Relaxed structures: SrMnF6

In SrMnF6, a fraction x of the Sr atoms was replaced by Ba. Every composition used one cell of 16 atoms with 2 of these sites, and the atoms and the lattice relaxed.

SrMnF6 (R-3m), spin-polarized, relaxed in PBEsol (VASP):
{"group": "R-3m", "cell": {"a": 7.112, "c": 6.742}, "sites": [["F", "18h", 0.0994, 0.5497, 0.3291], ["Mn", "3b", 0, 0, 0.5], ["Sr", "3a", 0, 0, 0]]}

BaSrMn2F12 (R-3m), spin-polarized, relaxed in r2SCAN (our DFT code):
{"group": "R-3m", "cell": {"a": 7.237, "c": 13.811}, "sites": [["Ba", "3a", 0, 0, 0], ["F", "18h", 0.1009, 0.5505, 0.8472], ["F", "18h", 0.1051, 0.5525, 0.3288], ["Mn", "6c", 0, 0, 0.2576], ["Sr", "3b", 0, 0, 0.5]]}

BaMnF6 (R-3m), spin-polarized, relaxed in PBEsol (VASP):
{"group": "R-3m", "cell": {"a": 7.318, "c": 7.002}, "sites": [["Ba", "3a", 0, 0, 0], ["F", "18h", 0.1043, 0.5521, 0.3218], ["Mn", "3b", 0, 0, 0.5]]}

BaMnF6 (R-3m), spin-polarized, relaxed in r2SCAN (our DFT code):
{"group": "R-3m", "cell": {"a": 7.347, "c": 7.064}, "sites": [["Ba", "3a", 0, 0, 0], ["F", "18h", 0.1055, 0.5528, 0.3197], ["Mn", "3b", 0, 0, 0.5]]}
